Relaxed structures: Hf3Pt2NiAl3

A uniaxial stress strained Hf3Pt2NiAl3 along [0001]. Positive strain is tensile. Indices refer to the conventional cell of the ordered crystal (P-62m). The atoms and the rest of the lattice relaxed, so that the only stress is the imposed one.

Hf3Pt2NiAl3 (P-62m), relaxed in MS-PBEl (VASP):
{"group": "P-62m", "cell": {"a": 7.038, "c": 3.494}, "sites": [["Al", "3g", 0, 0.2458, 0.5], ["Hf", "3f", 0, 0.602, 0], ["Ni", "1a", 0, 0, 0], ["Pt", "2d", "1/3", "2/3", 0.5]]}

Hf3Pt2NiAl3 (P-62m), relaxed in LDA (SIESTA):
{"group": "P-62m", "cell": {"a": 6.961, "c": 3.437}, "sites": [["Al", "3g", 0, 0.246, 0.5], ["Hf", "3f", 0, 0.6049, 0], ["Ni", "1a", 0, 0, 0], ["Pt", "2d", "1/3", "2/3", 0.5]]}

Hf3Pt2NiAl3 (P-62m), +0.8% uniaxial strain along [0001], relaxed in r2SCAN (our DFT code):
{"group": "P-62m", "cell": {"a": 7.027, "c": 3.532}, "sites": [["Al", "3g", 0, 0.2433, 0.5], ["Hf", "3f", 0, 0.6024, 0], ["Ni", "1a", 0, 0, 0], ["Pt", "2d", "1/3", "2/3", 0.5]]}

Hf3Pt2NiAl3 (P-62m), +0.8% uniaxial strain along [0001], relaxed in PBEsol (our DFT code):
{"group": "P-62m", "cell": {"a": 7.012, "c": 3.501}, "sites": [["Al", "3g", 0, 0.2455, 0.5], ["Hf", "3f", 0, 0.6036, 0], ["Ni", "1a", 0, 0, 0], ["Pt", "2d", "1/3", "2/3", 0.5]]}

Hf3Pt2NiAl3 (P-62m), +0.8% uniaxial strain along [0001], relaxed in MS-PBEl (VASP):
{"group": "P-62m", "cell": {"a": 7.016, "c": 3.522}, "sites": [["Al", "3g", 0, 0.2452, 0.5], ["Hf", "3f", 0, 0.6011, 0], ["Ni", "1a", 0, 0, 0], ["Pt", "2d", "1/3", "2/3", 0.5]]}

Hf3Pt2NiAl3 (P-62m), +0.8% uniaxial strain along [0001], relaxed in LDA (SIESTA):
{"group": "P-62m", "cell": {"a": 6.94, "c": 3.466}, "sites": [["Al", "3g", 0, 0.2452, 0.5], ["Hf", "3f", 0, 0.6041, 0], ["Ni", "1a", 0, 0, 0], ["Pt", "2d", "1/3", "2/3", 0.5]]}

Hf3Pt2NiAl3 (P-62m), +1.6% uniaxial strain along [0001], relaxed in r2SCAN (our DFT code):
{"group": "P-62m", "cell": {"a": 7.002, "c": 3.56}, "sites": [["Al", "3g", 0, 0.2424, 0.5], ["Hf", "3f", 0, 0.6013, 0], ["Ni", "1a", 0, 0, 0], ["Pt", "2d", "1/3", "2/3", 0.5]]}

Hf3Pt2NiAl3 (P-62m), +1.6% uniaxial strain along [0001], relaxed in PBEsol (our DFT code):
{"group": "P-62m", "cell": {"a": 6.989, "c": 3.529}, "sites": [["Al", "3g", 0, 0.2448, 0.5], ["Hf", "3f", 0, 0.6027, 0], ["Ni", "1a", 0, 0, 0], ["Pt", "2d", "1/3", "2/3", 0.5]]}

Hf3Pt2NiAl3 (P-62m), +1.6% uniaxial strain along [0001], relaxed in MS-PBEl (VASP):
{"group": "P-62m", "cell": {"a": 6.99, "c": 3.55}, "sites": [["Al", "3g", 0, 0.2444, 0.5], ["Hf", "3f", 0, 0.6001, 0], ["Ni", "1a", 0, 0, 0], ["Pt", "2d", "1/3", "2/3", 0.5]]}

Hf3Pt2NiAl3 (P-62m), +1.6% uniaxial strain along [0001], relaxed in LDA (SIESTA):
{"group": "P-62m", "cell": {"a": 6.918, "c": 3.493}, "sites": [["Al", "3g", 0, 0.2445, 0.5], ["Hf", "3f", 0, 0.6033, 0], ["Ni", "1a", 0, 0, 0], ["Pt", "2d", "1/3", "2/3", 0.5]]}

Hf3Pt2NiAl3 (P-62m), +2.4% uniaxial strain along [0001], relaxed in r2SCAN (our DFT code):
{"group": "P-62m", "cell": {"a": 6.975, "c": 3.588}, "sites": [["Al", "3g", 0, 0.2415, 0.5], ["Hf", "3f", 0, 0.6001, 0], ["Ni", "1a", 0, 0, 0], ["Pt", "2d", "1/3", "2/3", 0.5]]}

Hf3Pt2NiAl3 (P-62m), +2.4% uniaxial strain along [0001], relaxed in PBEsol (our DFT code):
{"group": "P-62m", "cell": {"a": 6.964, "c": 3.557}, "sites": [["Al", "3g", 0, 0.2439, 0.5], ["Hf", "3f", 0, 0.6017, 0], ["Ni", "1a", 0, 0, 0], ["Pt", "2d", "1/3", "2/3", 0.5]]}

Hf3Pt2NiAl3 (P-62m), +2.4% uniaxial strain along [0001], relaxed in MS-PBEl (VASP):
{"group": "P-62m", "cell": {"a": 6.963, "c": 3.578}, "sites": [["Al", "3g", 0, 0.2435, 0.5], ["Hf", "3f", 0, 0.599, 0], ["Ni", "1a", 0, 0, 0], ["Pt", "2d", "1/3", "2/3", 0.5]]}

Hf3Pt2NiAl3 (P-62m), +2.4% uniaxial strain along [0001], relaxed in LDA (SIESTA):
{"group": "P-62m", "cell": {"a": 6.894, "c": 3.521}, "sites": [["Al", "3g", 0, 0.2438, 0.5], ["Hf", "3f", 0, 0.6024, 0], ["Ni", "1a", 0, 0, 0], ["Pt", "2d", "1/3", "2/3", 0.5]]}

Hf3Pt2NiAl3 (P-62m), +2.4% uniaxial strain along [0001], other dimensions held, relaxed in r2SCAN (our DFT code):
{"group": "P-62m", "cell": {"a": 7.049, "c": 3.588}, "sites": [["Al", "3g", 0, 0.2422, 0.5], ["Hf", "3f", 0, 0.6006, 0], ["Ni", "1a", 0, 0, 0], ["Pt", "2d", "1/3", "2/3", 0.5]]}

Hf3Pt2NiAl3 (P-62m), +2.4% uniaxial strain along [0001], other dimensions held, relaxed in PBEsol (our DFT code):
{"group": "P-62m", "cell": {"a": 7.033, "c": 3.557}, "sites": [["Al", "3g", 0, 0.2446, 0.5], ["Hf", "3f", 0, 0.6021, 0], ["Ni", "1a", 0, 0, 0], ["Pt", "2d", "1/3", "2/3", 0.5]]}

Hf3Pt2NiAl3 (P-62m), +2.4% uniaxial strain along [0001], other dimensions held, relaxed in MS-PBEl (VASP):
{"group": "P-62m", "cell": {"a": 7.038, "c": 3.578}, "sites": [["Al", "3g", 0, 0.2442, 0.5], ["Hf", "3f", 0, 0.5994, 0], ["Ni", "1a", 0, 0, 0], ["Pt", "2d", "1/3", "2/3", 0.5]]}

Hf3Pt2NiAl3 (P-62m), +2.4% uniaxial strain along [0001], other dimensions held, relaxed in LDA (SIESTA):
{"group": "P-62m", "cell": {"a": 6.961, "c": 3.521}, "sites": [["Al", "3g", 0, 0.2444, 0.5], ["Hf", "3f", 0, 0.6026, 0], ["Ni", "1a", 0, 0, 0], ["Pt", "2d", "1/3", "2/3", 0.5]]}
